Relaxed point defects in C2H3ON2 (Cmcm)

Each is one defect in a periodic cell, named by the atoms that it adds and removes. Nearby atoms may have rearranged, and its site needn't be the most stable one. Unless it was free, the lattice is the bulk crystal's, which may come from another functional.

O in place of one N atom (C32H48N31O17, charge +1), loosely relaxed in r2SCAN+rVV10:
128
Lattice="7.4033 -6.9974 0 -7.4033 -6.9974 0 0 0 -10.5477" pbc="T T T"
O -3.854 -5.448 -10.153
O 0.011 -8.984 -10.127
O 3.725 -5.429 -10.113
O 0.002 -1.937 -10.143
C -0.038 -12.585 -9.821
C 3.712 -9.105 -9.81
C -3.707 -9.025 -9.811
H -4.781 -5.634 -9.843
C -0.039 -5.631 -9.816
H -1.647 -9.302 -9.504
H 1.644 -9.346 -9.493
H -2.04 -6.105 -9.495
H 5.325 -5.86 -9.521
H 2.038 -5.795 -9.524
H -1.63 -2.364 -9.499
H 1.64 -2.337 -9.531
N 6.289 -5.998 -9.154
O 1.111 -12.9 -9.142
N 2.6 -9.489 -9.134
N -4.817 -9.389 -9.126
N -2.598 -9.375 -9.115
N -1.119 -6.023 -9.085
N 1.094 -5.901 -9.128
N -2.58 -2.45 -9.11
H -6.153 -7.622 -8.012
H -2.488 -11.105 -7.926
C -2.926 -10.107 -7.906
C 2.926 -10.148 -7.886
H -1.119 -7.726 -7.858
H 6.162 -7.655 -7.873
H 1.33 -7.581 -7.889
C -6.646 -6.659 -7.896
C -0.735 -6.707 -7.866
C 6.607 -6.659 -7.901
C 0.826 -6.613 -7.891
H -2.464 -4.154 -7.884
H 2.463 -4.099 -7.91
C -2.909 -3.157 -7.886
C 2.911 -3.105 -7.907
H 2.479 -11.143 -7.846
N -1.122 -12.894 -6.719
N -4.821 -9.391 -6.69
N -2.597 -9.426 -6.674
N 2.598 -9.402 -6.692
N -6.299 -5.957 -6.729
N -1.086 -6.009 -6.651
N 1.129 -5.874 -6.686
N -2.585 -2.451 -6.667
H -1.646 -9.353 -6.286
H 1.647 -9.326 -6.299
H -2.036 -5.951 -6.267
H -5.351 -5.92 -6.321
H 2.077 -5.798 -6.288
H 5.331 -5.814 -6.318
H -1.634 -2.374 -6.275
H 1.634 -2.343 -6.29
C -0.009 -12.555 -6.027
C -3.708 -9.072 -5.981
C 3.709 -9.074 -5.983
C 0.009 -5.589 -5.971
O 0.011 -8.97 -5.681
O -3.711 -5.5 -5.658
O 3.726 -5.449 -5.677
O -0.007 -1.943 -5.685
O 0.022 -11.996 -4.917
O 3.709 -8.52 -4.859
O -3.71 -8.537 -4.848
O -0.012 -5.035 -4.847
C 0.007 -8.428 -4.55
C -0.008 -1.4 -4.554
C -3.705 -4.934 -4.545
C 3.702 -4.909 -4.546
H 1.648 -11.558 -4.289
H 2.063 -8.115 -4.257
H 5.334 -8.119 -4.253
H -1.661 -11.555 -4.242
H -2.056 -8.172 -4.239
H -5.348 -8.145 -4.236
H -1.639 -4.7 -4.216
H 1.635 -4.679 -4.244
N 2.591 -11.508 -3.878
N 1.117 -8.073 -3.854
N 6.285 -8.045 -3.861
N 1.102 -1.056 -3.854
N -2.605 -11.527 -3.844
N -1.106 -8.103 -3.848
N -2.592 -4.631 -3.82
N 2.582 -4.605 -3.843
C 2.925 -10.782 -2.688
H 2.529 -9.768 -2.702
H -6.194 -6.331 -2.668
C -2.958 -10.818 -2.633
H -2.547 -9.808 -2.641
C -0.78 -7.391 -2.63
C 0.785 -7.378 -2.63
C -6.631 -7.331 -2.645
C 6.608 -7.339 -2.642
H -1.228 -6.397 -2.635
H 1.222 -6.379 -2.62
H 6.155 -6.346 -2.639
C -2.914 -3.877 -2.638
C 2.881 -3.873 -2.632
H -2.403 -2.914 -2.617
H 2.402 -2.893 -2.644
N -2.615 -11.502 -1.404
N 2.523 -11.45 -1.442
N -1.103 -8.098 -1.407
N 1.117 -8.096 -1.414
N -6.298 -8.008 -1.409
N -2.662 -4.587 -1.375
N 2.578 -4.576 -1.398
N -1.117 -1.057 -1.422
H 1.56 -11.539 -1.08
H -1.67 -11.547 -1.02
H -2.053 -8.172 -1.018
H -5.343 -8.123 -1.038
H 2.064 -8.148 -1.013
H 5.339 -8.135 -1.027
H -1.718 -4.752 -0.966
H 1.63 -4.668 -1.016
C -3.81 -4.852 -0.776
C 0.009 -8.439 -0.711
C 3.697 -4.886 -0.697
C -0.003 -1.389 -0.724
O 0.023 -12.012 -0.364
O 3.714 -8.549 -0.386
O -3.705 -8.445 -0.379
O -0.101 -5.104 -0.404

O in place of one N atom (C32H48N31O17, charge -1), loosely relaxed in r2SCAN+rVV10:
128
Lattice="7.4033 -6.9974 0 -7.4033 -6.9974 0 0 0 -10.5477" pbc="T T T"
O 3.651 -5.525 -10.197
O -0.079 -8.558 -10.06
O -3.55 -5.586 -10.112
O -0.09 -1.957 -10.119
H 6.066 -6.18 -10
C -3.734 -9.078 -9.884
C 3.6 -9.157 -9.845
C 0.052 -5.479 -9.781
C -0.087 -11.564 -9.612
H -1.661 -9.278 -9.559
H 1.552 -9.512 -9.504
H -1.993 -5.776 -9.492
H 2.103 -5.818 -9.532
H -1.735 -2.404 -9.539
H 1.612 -2.368 -9.541
N -0.865 -12.651 -9.255
N -2.616 -9.397 -9.19
N -2.687 -2.558 -9.182
N 2.569 -2.459 -9.176
N 2.502 -9.48 -9.114
N -1.053 -5.785 -9.056
N 1.163 -5.843 -9.095
H -4.894 -6.777 -8.92
O -5.79 -6.405 -8.913
H 6.144 -7.331 -8.159
C 6.743 -6.423 -8.06
H 2.403 -11.245 -8.003
H -2.442 -11.094 -7.994
C -2.921 -10.115 -7.974
H -1.165 -7.575 -7.959
H 2.502 -4.173 -7.97
C 2.917 -3.167 -7.963
C 2.847 -10.25 -7.933
H 1.283 -7.574 -7.916
C -0.727 -6.578 -7.89
C 0.84 -6.577 -7.892
H -2.52 -4.191 -7.884
C -2.992 -3.21 -7.933
C -6.559 -6.833 -7.83
H 0.929 -0.916 -7.708
N -0.989 -12.743 -6.811
N -2.609 -9.396 -6.753
N 4.72 -9.425 -6.751
N 2.513 -9.607 -6.677
N 2.579 -2.481 -6.733
N -6.232 -6.162 -6.578
N -1.053 -5.956 -6.625
N 1.156 -5.895 -6.649
H 5.456 -5.626 -6.466
H -1.739 -2.349 -6.353
H 1.555 -9.492 -6.317
H -1.661 -9.345 -6.349
H -2.006 -5.847 -6.253
H 2.113 -5.784 -6.282
H 1.635 -2.432 -6.331
H -5.281 -6.029 -6.214
C 0.078 -12.618 -5.996
C 3.608 -9.152 -6.021
C -3.723 -9.093 -6.041
C 0.047 -5.574 -5.936
O -0.056 -9.035 -5.673
O 3.775 -5.379 -5.733
O -0.067 -2.056 -5.663
O -3.651 -5.459 -5.635
O 0.059 -12.088 -4.852
O 3.607 -8.574 -4.905
O -3.739 -8.541 -4.913
O 0.038 -5.029 -4.804
C -0.048 -8.454 -4.563
C 3.774 -4.849 -4.595
C -3.689 -4.916 -4.506
C -0.069 -1.487 -4.548
H -1.572 -11.616 -4.254
H -5.424 -8.181 -4.25
H 2.006 -8.204 -4.263
H 5.279 -8.189 -4.256
H -2.103 -8.137 -4.279
H 1.707 -4.607 -4.275
H 1.65 -11.782 -4.181
H -1.653 -4.523 -4.2
N -2.529 -11.49 -3.892
N -1.154 -8.051 -3.889
N 1.061 -8.105 -3.865
N 2.659 -4.511 -3.899
N -1.179 -1.124 -3.853
N -4.809 -4.696 -3.769
N -2.612 -4.429 -3.843
N 1.037 -1.133 -3.843
H -1.234 -6.273 -2.782
H 1.207 -6.327 -2.765
C -0.821 -7.279 -2.709
C 0.748 -7.314 -2.692
H 6.11 -6.387 -2.668
C 2.972 -3.83 -2.656
H 2.551 -2.824 -2.655
C -2.865 -10.863 -2.627
H -2.4 -9.878 -2.551
C -6.695 -7.398 -2.637
C 6.545 -7.387 -2.645
H -6.245 -6.406 -2.645
C -2.971 -3.843 -2.571
C 2.87 -10.971 -2.537
H 2.346 -10.013 -2.523
H -2.607 -2.819 -2.502
N 4.832 -4.661 -1.453
N 2.604 -4.55 -1.466
N 6.214 -8.06 -1.407
N -1.162 -7.884 -1.445
N 1.049 -7.934 -1.425
N -2.577 -4.619 -1.418
N 1.025 -1.098 -1.41
N -4.802 -4.718 -1.323
H -2.114 -7.945 -1.065
H 1.655 -4.597 -1.074
H -1.62 -11.615 -0.99
H -5.432 -8.129 -1.004
H 5.261 -8.145 -1.026
H 1.992 -8.025 -1.028
H -1.621 -4.642 -1.034
H 1.691 -11.65 -0.838
C 3.698 -4.961 -0.759
C -0.068 -8.178 -0.694
C -3.644 -5.023 -0.67
C -0.083 -1.422 -0.701
O -3.761 -8.515 -0.456
O 3.6 -8.601 -0.423
O 0.035 -4.942 -0.368
O -0.126 -11.383 -0.35

N in place of one C atom (C31H48N33O16, charge +1), loosely relaxed in r2SCAN+rVV10:
128
Lattice="7.4033 -6.9974 0 -7.4033 -6.9974 0 0 0 -10.5477" pbc="T T T"
O -0.043 -9.014 -10.159
O -0.045 -1.952 -10.159
O -3.765 -5.506 -10.108
O 3.836 -5.488 -10.12
C 3.669 -9.064 -9.851
C -3.757 -9.024 -9.901
C 0.054 -12.68 -9.793
C 0.041 -5.592 -9.842
H -1.685 -2.379 -9.557
H 1.573 -2.328 -9.633
H -1.712 -9.298 -9.535
H 1.608 -9.329 -9.542
H -5.21 -5.92 -9.462
H -2.008 -5.9 -9.517
H 2.1 -5.868 -9.519
H 5.4 -5.916 -9.451
N -4.886 -9.352 -9.215
N 2.559 -9.397 -9.147
N 4.777 -9.407 -9.143
N -2.669 -9.33 -9.149
N -6.214 -6.099 -9.14
N 6.369 -6.019 -9.063
N -1.062 -5.94 -9.127
N 1.151 -5.921 -9.131
H -2.635 -11.063 -7.951
H 2.438 -11.114 -7.952
C 2.812 -2.98 -7.952
C 2.882 -10.119 -7.937
C -3.028 -10.045 -7.941
H 6.392 -7.8 -7.912
H -1.164 -7.645 -7.905
H 1.286 -7.618 -7.902
N -6.531 -6.657 -7.877
C 6.687 -6.75 -7.875
C -0.732 -6.643 -7.906
C 0.832 -6.627 -7.908
H -2.517 -4.129 -7.939
H 2.325 -3.952 -7.857
C -2.958 -3.131 -7.933
H -6.063 -7.587 -7.758
N 1.179 -12.826 -6.756
N -4.901 -9.122 -6.805
N -2.689 -9.377 -6.704
N 2.554 -9.432 -6.706
N 4.773 -9.422 -6.712
N -1.065 -5.935 -6.688
N 1.15 -5.911 -6.689
N 6.365 -6.105 -6.648
H -1.731 -9.309 -6.322
H 1.6 -9.344 -6.327
H 5.386 -5.96 -6.293
H -2.013 -5.878 -6.306
H 2.094 -5.875 -6.29
H -5.236 -5.809 -6.343
H -1.688 -2.386 -6.303
H 1.602 -2.25 -6.309
C 0.038 -12.586 -6.02
C 3.663 -9.091 -6.002
C -3.768 -8.931 -6.03
C 0.038 -5.583 -5.979
O -0.067 -8.974 -5.719
O -3.772 -5.474 -5.696
O 3.834 -5.482 -5.688
O -0.034 -1.944 -5.711
O 0.043 -11.984 -4.944
O 3.666 -8.557 -4.868
O -3.767 -8.414 -4.895
O 0.032 -5.047 -4.847
C -0.045 -8.434 -4.584
C 3.79 -4.934 -4.556
C -0.048 -1.4 -4.577
C -3.729 -4.95 -4.549
H 2.021 -8.198 -4.276
H 5.291 -8.176 -4.26
H -5.395 -8.083 -4.266
H -2.089 -8.095 -4.264
H -1.651 -4.751 -4.257
H 1.656 -11.552 -4.239
H -1.591 -11.545 -4.243
H 1.713 -4.738 -4.248
N -1.14 -8.063 -3.875
N 1.072 -8.117 -3.884
N 6.243 -8.078 -3.875
N -2.597 -4.679 -3.854
N 2.662 -4.64 -3.86
N 1.052 -1.008 -3.891
N -2.532 -11.531 -3.845
N -4.809 -4.561 -3.832
C -0.793 -7.368 -2.653
C 0.77 -7.406 -2.657
C 6.554 -7.352 -2.658
C -6.687 -7.329 -2.657
H 1.238 -6.422 -2.654
H 6.089 -6.366 -2.669
C 2.965 -10.859 -2.62
C -2.894 -10.832 -2.632
H -2.504 -9.814 -2.636
H 2.576 -9.841 -2.624
H -1.214 -6.364 -2.647
H -6.253 -6.328 -2.638
C -2.879 -3.957 -2.624
C 2.947 -3.929 -2.627
H -2.373 -2.991 -2.622
H 2.445 -2.96 -2.618
N 1.052 -1.061 -1.453
N -2.532 -11.514 -1.407
N -1.13 -8.073 -1.434
N 1.082 -8.13 -1.443
N 6.239 -8.051 -1.432
N -2.594 -4.686 -1.4
N 2.665 -4.668 -1.41
N -4.8 -4.549 -1.399
H -5.394 -8.142 -1.082
H -2.084 -8.143 -1.057
H -1.586 -11.574 -1.027
H 1.655 -11.609 -1.021
H 2.029 -8.188 -1.044
H 5.286 -8.145 -1.045
H -1.646 -4.76 -1.001
H 1.717 -4.75 -1.015
C -0.032 -8.455 -0.738
C -3.721 -4.963 -0.699
C 3.793 -4.942 -0.704
C -0.052 -1.408 -0.747
O -3.739 -8.515 -0.496
O 3.674 -8.525 -0.433
O 0.036 -5.058 -0.428
O 0.064 -12.113 -0.342

N in place of one C atom (C31H48N33O16, charge -1), loosely relaxed in r2SCAN+rVV10:
128
Lattice="7.4033 -6.9974 0 -7.4033 -6.9974 0 0 0 -10.5477" pbc="T T T"
O -0.07 -2.278 -10.344
O -0.026 -8.978 -10.159
O 3.666 -5.395 -10.184
C -0.086 -12.746 -9.986
O -3.743 -5.566 -10.041
C -3.741 -9.099 -9.871
C 3.683 -9.066 -9.835
C 0.013 -5.666 -9.846
H -5.526 -6.313 -9.597
H -1.685 -9.388 -9.549
H 1.629 -9.383 -9.545
N -6.521 -6.539 -9.489
H -2.046 -5.944 -9.483
H 2.074 -5.859 -9.543
H 5.278 -5.686 -9.52
H -1.666 -2.36 -9.543
H 1.594 -2.317 -9.53
N -1.167 -12.837 -9.178
N -2.637 -9.456 -9.167
N 2.579 -9.461 -9.159
N 2.553 -2.427 -9.172
N 4.793 -9.387 -9.126
N -1.084 -6.001 -9.118
N 1.131 -5.978 -9.145
N -6.945 -7.212 -8.289
C 6.542 -6.623 -7.984
H -2.476 -4.128 -7.952
H 2.45 -11.152 -7.895
H -2.536 -11.136 -7.901
C 2.904 -10.156 -7.931
C -2.971 -10.137 -7.933
H 1.275 -7.651 -7.885
H 5.788 -7.407 -7.859
C -0.736 -6.653 -7.873
C 0.832 -6.655 -7.901
H 2.406 -4.103 -7.923
C -2.934 -3.138 -7.926
C 2.866 -3.113 -7.938
H -1.179 -7.648 -7.822
H -6.318 -6.721 -7.542
N -0.896 -12.83 -6.746
N 4.782 -9.461 -6.685
N -4.852 -9.389 -6.726
N -2.639 -9.409 -6.727
N 2.57 -9.422 -6.723
N -1.035 -5.893 -6.68
N 1.179 -5.924 -6.701
N 1.37 -12.514 -6.629
H 1.589 -2.21 -6.405
H -1.699 -9.391 -6.312
H 1.631 -9.429 -6.309
H 2.138 -5.866 -6.318
H 5.618 -5.871 -6.253
H -1.662 -2.326 -6.328
H -1.97 -5.798 -6.243
C 0.215 -12.437 -6.009
C 3.672 -9.103 -5.999
C -3.746 -9.041 -6.03
C 0.08 -5.547 -5.996
H -5.221 -5.417 -6.03
O -0.054 -1.928 -5.754
O -0.042 -8.968 -5.694
O 3.767 -5.54 -5.726
O -3.446 -5.417 -5.515
O 3.662 -8.57 -4.862
O -3.731 -8.486 -4.905
O 0.089 -4.974 -4.88
O 0.019 -12.059 -4.786
C -0.036 -8.417 -4.572
C 3.772 -4.966 -4.613
C -0.034 -1.388 -4.625
H -5.375 -8.069 -4.354
C -3.545 -4.877 -4.399
H -1.545 -11.728 -4.291
H 2.026 -8.185 -4.254
H -2.089 -8.098 -4.277
H 1.709 -4.65 -4.33
H 1.753 -11.706 -4.164
H 5.324 -8.167 -4.249
N -6.326 -7.979 -3.971
H -1.548 -4.47 -4.042
N -2.524 -11.601 -3.919
N 1.076 -8.093 -3.863
N -1.141 -8.04 -3.878
N 2.657 -4.602 -3.924
N -1.128 -1.121 -3.862
N -4.706 -4.587 -3.752
N -2.488 -4.481 -3.639
H 2.551 -2.847 -2.783
C -2.863 -10.881 -2.71
H -2.401 -9.893 -2.709
C -6.626 -7.421 -2.677
C 0.759 -7.367 -2.651
C 6.62 -7.361 -2.67
H 1.208 -6.373 -2.665
H 6.215 -6.352 -2.713
C 2.974 -3.85 -2.735
C -0.809 -7.355 -2.65
H -1.245 -6.356 -2.632
C 2.935 -10.873 -2.514
H 2.445 -9.899 -2.526
H -6.149 -6.449 -2.546
C -2.905 -3.795 -2.44
H -2.513 -2.78 -2.418
N 1.071 -1.322 -1.573
N 4.828 -4.579 -1.469
N 2.612 -4.5 -1.492
N -1.134 -8.081 -1.438
N 1.084 -8.063 -1.426
N 6.281 -8.009 -1.428
N -4.814 -4.611 -1.317
N -2.606 -4.496 -1.212
H -1.623 -11.668 -1.071
H -5.404 -8.344 -1.132
H -2.087 -8.176 -1.056
H 1.661 -4.583 -1.117
H 1.619 -11.735 -0.982
H 2.033 -8.134 -1.03
H 5.33 -8.096 -1.049
H -1.646 -4.669 -0.877
C 3.701 -4.87 -0.775
C -0.045 -1.592 -0.835
C -0.026 -8.423 -0.733
C -3.722 -4.95 -0.584
O -0.018 -12.073 -0.508
O -3.727 -8.567 -0.462
O 3.678 -8.499 -0.408
O 0 -5.166 -0.446

N in place of one C atom (C31H48N33O16, charge -3), loosely relaxed in r2SCAN+rVV10:
128
Lattice="7.4033 -6.9974 0 -7.4033 -6.9974 0 0 0 -10.5477" pbc="T T T"
O 3.673 -5.395 -10.251
O 0.008 -2.347 -10.312
C -0.062 -12.564 -10.073
C 3.658 -9.732 -10.139
O -0.138 -9.03 -10.126
C 0.026 -5.64 -9.911
C -3.758 -9.11 -9.827
O -3.637 -5.195 -9.838
H -5.37 -5.878 -9.734
H 1.639 -9.935 -9.554
N -6.368 -6.142 -9.569
H 2.038 -6.053 -9.584
H 5.307 -5.841 -9.615
H -2.126 -5.659 -9.564
H -1.718 -2.768 -9.556
H -1.695 -9.369 -9.528
H 1.585 -2.366 -9.501
N -1.126 -12.9 -9.29
N 2.528 -9.613 -9.179
N 1.108 -6.004 -9.156
N -1.12 -5.92 -9.242
N -2.631 -2.52 -9.178
N -2.645 -9.438 -9.12
N 2.544 -2.488 -9.14
N -6.719 -7.023 -8.482
C 6.715 -6.646 -8.127
H 1.084 -7.78 -8.048
H 6.089 -7.533 -7.996
C 0.724 -6.751 -7.987
C -0.838 -6.594 -7.988
H -2.514 -11.146 -7.9
C -2.966 -10.153 -7.906
C 2.901 -10.24 -7.933
H -1.373 -7.544 -7.938
H 2.432 -4.157 -7.888
C -2.952 -3.187 -7.941
C 2.869 -3.156 -7.908
H 2.516 -11.253 -7.804
H -2.511 -4.178 -7.849
H -6.141 -6.642 -7.646
N -0.815 -12.827 -6.876
N -1.086 -5.812 -6.786
N 2.555 -9.452 -6.735
N -2.645 -9.445 -6.684
N 4.763 -9.413 -6.731
N 1.108 -6.134 -6.728
N 2.543 -2.436 -6.691
N -5.961 -5.711 -6.461
H 2.076 -6.022 -6.397
H 5.674 -5.907 -6.431
H -1.698 -2.283 -6.354
H 1.588 -2.22 -6.373
H -1.703 -9.38 -6.278
H 1.622 -9.429 -6.322
H -2 -5.746 -6.299
C 0.044 -5.61 -6.072
C 0.234 -12.546 -5.993
C -3.755 -9.081 -5.992
C 3.653 -9.079 -6.043
H -5.195 -5.586 -5.811
O 3.725 -5.509 -5.801
O -0.033 -1.85 -5.7
O -0.083 -8.929 -5.647
O -3.391 -5.589 -5.378
O 0.086 -5.036 -4.955
O -3.749 -8.533 -4.866
O 3.642 -8.507 -4.915
O -0.081 -12.136 -4.806
C 3.732 -4.948 -4.682
C -0.052 -1.331 -4.56
C -0.034 -8.384 -4.521
H -1.593 -11.739 -4.353
H 1.664 -4.699 -4.379
H -5.419 -7.955 -4.263
C -3.489 -4.961 -4.3
H 2.035 -8.283 -4.218
H 5.294 -8.21 -4.218
H -2.056 -7.951 -4.212
H 1.832 -11.814 -4.069
N -2.571 -11.558 -3.996
N 2.613 -4.611 -3.983
H -1.515 -4.474 -4.008
N -6.371 -7.876 -3.891
N -1.097 -7.868 -3.857
N 1.096 -8.198 -3.792
N -1.167 -1.149 -3.803
N -4.648 -4.706 -3.637
N -2.453 -4.442 -3.609
C -2.914 -10.86 -2.773
H -2.473 -9.861 -2.762
C 2.921 -3.858 -2.787
H 2.482 -2.86 -2.827
H 2.489 -9.872 -2.656
C 0.84 -7.453 -2.566
C -6.712 -7.358 -2.584
C 6.529 -7.416 -2.573
C -0.723 -7.297 -2.577
H 1.375 -6.502 -2.584
H 6.051 -6.437 -2.587
C 2.974 -10.831 -2.473
H -1.077 -6.269 -2.478
H -2.568 -2.666 -2.527
H -6.299 -6.361 -2.421
C -2.884 -3.7 -2.428
N 4.801 -4.565 -1.547
N 2.585 -4.513 -1.544
N 1.046 -1.263 -1.511
N -1.119 -8.088 -1.438
N 1.114 -8.167 -1.334
N -1.178 -1.127 -1.347
N 2.625 -11.423 -1.212
N -2.534 -4.325 -1.184
H -1.646 -11.602 -1.125
H -5.43 -8.239 -1.066
H 1.636 -4.625 -1.145
H 2.11 -8.386 -0.963
H 5.246 -8.324 -0.993
H -2.052 -8.033 -1.015
H 1.705 -11.142 -0.877
C 3.686 -4.873 -0.839
H -1.631 -4.052 -0.804
C -0.051 -1.634 -0.78
C -0.038 -8.477 -0.693
O -0.14 -11.859 -0.569
O 3.62 -8.771 -0.559
O 0.126 -5.142 -0.503
O -3.756 -8.565 -0.407
C -3.672 -4.224 -0.235

N in place of one H atom (C32H47N33O16, charge +1, atomic moments summing to 0.7 μB), loosely relaxed in r2SCAN+rVV10:
128
Lattice="7.4033 -6.9974 0 -7.4033 -6.9974 0 0 0 -10.5477" pbc="T T T"
O -3.693 -5.592 -10.226
O 0.012 -8.966 -10.123
O 3.717 -5.457 -10.146
O -0.008 -1.959 -10.114
C 0.041 -12.511 -9.852
C -3.704 -9.105 -9.846
C 3.699 -9.108 -9.829
C 0.016 -5.611 -9.817
H 5.364 -5.758 -9.601
H -1.65 -9.393 -9.524
H 1.634 -9.365 -9.513
H -2.019 -6.001 -9.54
H -5.349 -5.92 -9.521
H 2.079 -5.814 -9.495
H -1.643 -2.384 -9.517
H 1.64 -2.358 -9.526
N -1.096 -12.849 -9.194
N 1.117 -12.89 -9.11
N -2.602 -9.462 -9.141
N 2.589 -9.471 -9.137
N -4.813 -9.426 -9.135
N -1.083 -6.005 -9.127
N 1.129 -5.905 -9.104
N -2.598 -2.488 -9.141
H 6.119 -7.623 -8.085
H -6.241 -7.661 -7.979
C 6.571 -6.633 -8.004
H 2.45 -11.165 -7.907
H -2.494 -11.133 -7.873
C 2.909 -10.175 -7.917
C -2.932 -10.135 -7.903
H -1.132 -7.736 -7.938
H 1.321 -7.594 -7.875
C -6.67 -6.659 -7.946
C -0.743 -6.719 -7.916
C 0.818 -6.626 -7.887
H -2.478 -4.182 -7.912
H 2.451 -4.114 -7.891
C -2.925 -3.185 -7.918
C 2.906 -3.123 -7.905
N 1.008 -13.019 -6.673
N 2.591 -9.451 -6.702
N -4.82 -9.392 -6.694
N -2.607 -9.394 -6.7
N -1.125 -6.044 -6.695
N 6.206 -6.005 -6.749
N 1.076 -5.899 -6.655
N -2.596 -2.474 -6.697
H 5.248 -5.949 -6.377
H -1.657 -9.311 -6.317
H 1.634 -9.313 -6.341
H -2.069 -6.03 -6.321
H -1.641 -2.364 -6.32
H 1.635 -2.33 -6.298
H -5.488 -6.033 -6.223
H 2.025 -5.79 -6.25
C -0.121 -12.751 -5.967
C 3.703 -9.09 -6.011
C -3.711 -9.026 -6.005
C -0.057 -5.628 -5.973
O -0.001 -8.882 -5.732
O 3.618 -5.491 -5.684
O -0.017 -2.011 -5.662
O -3.698 -5.401 -5.613
O 3.697 -8.536 -4.886
O -3.707 -8.437 -4.894
O -0.159 -12.359 -4.78
O -0.118 -5.088 -4.834
C -0.008 -8.387 -4.584
C 3.637 -4.916 -4.569
C -3.555 -4.81 -4.564
C -0.011 -1.462 -4.535
N 1.62 -10.832 -4.446
H -2.067 -8.14 -4.258
H 2.045 -8.093 -4.278
H -1.704 -11.748 -4.245
H -5.359 -8.161 -4.239
H 5.349 -8.144 -4.247
H -1.533 -4.728 -4.187
H 1.591 -4.607 -4.227
N 2.634 -11.138 -3.881
N -1.112 -8.056 -3.874
N 1.106 -8.091 -3.856
N 4.75 -4.551 -3.893
N 2.542 -4.547 -3.853
N -2.519 -4.517 -3.81
N -1.12 -1.142 -3.818
N 1.096 -1.099 -3.841
C -2.947 -10.849 -2.662
H -2.5 -9.855 -2.662
H 6.161 -6.384 -2.664
C -6.632 -7.373 -2.629
C -0.787 -7.393 -2.631
C 0.779 -7.38 -2.632
C 6.608 -7.377 -2.628
H -6.205 -6.367 -2.643
H -1.229 -6.397 -2.597
H 1.217 -6.38 -2.647
C 2.891 -3.846 -2.635
H -2.228 -2.858 -2.554
H 2.45 -2.849 -2.619
C 3.084 -10.62 -2.472
C -2.78 -3.8 -2.55
H 2.695 -9.604 -2.447
N 4.802 -4.57 -1.452
N -1.106 -8.129 -1.428
N 1.112 -8.075 -1.41
N 6.288 -8.048 -1.388
N -2.495 -4.597 -1.394
N 2.589 -4.564 -1.416
N -4.721 -4.465 -1.429
N 1.099 -1.061 -1.397
H -1.652 -11.594 -1.065
H 1.717 -11.519 -1.038
H -5.348 -8.168 -1.027
H -2.059 -8.215 -1.04
H 2.049 -8.079 -0.985
H 5.343 -8.094 -0.984
H -1.539 -4.729 -0.992
H 1.648 -4.641 -1.013
C 0.002 -8.437 -0.709
C -3.626 -4.958 -0.737
C 3.704 -4.911 -0.726
C -0.007 -1.405 -0.69
O 0.101 -11.946 -0.422
O -3.698 -8.572 -0.435
O 3.7 -8.537 -0.398
O 0 -5.069 -0.401
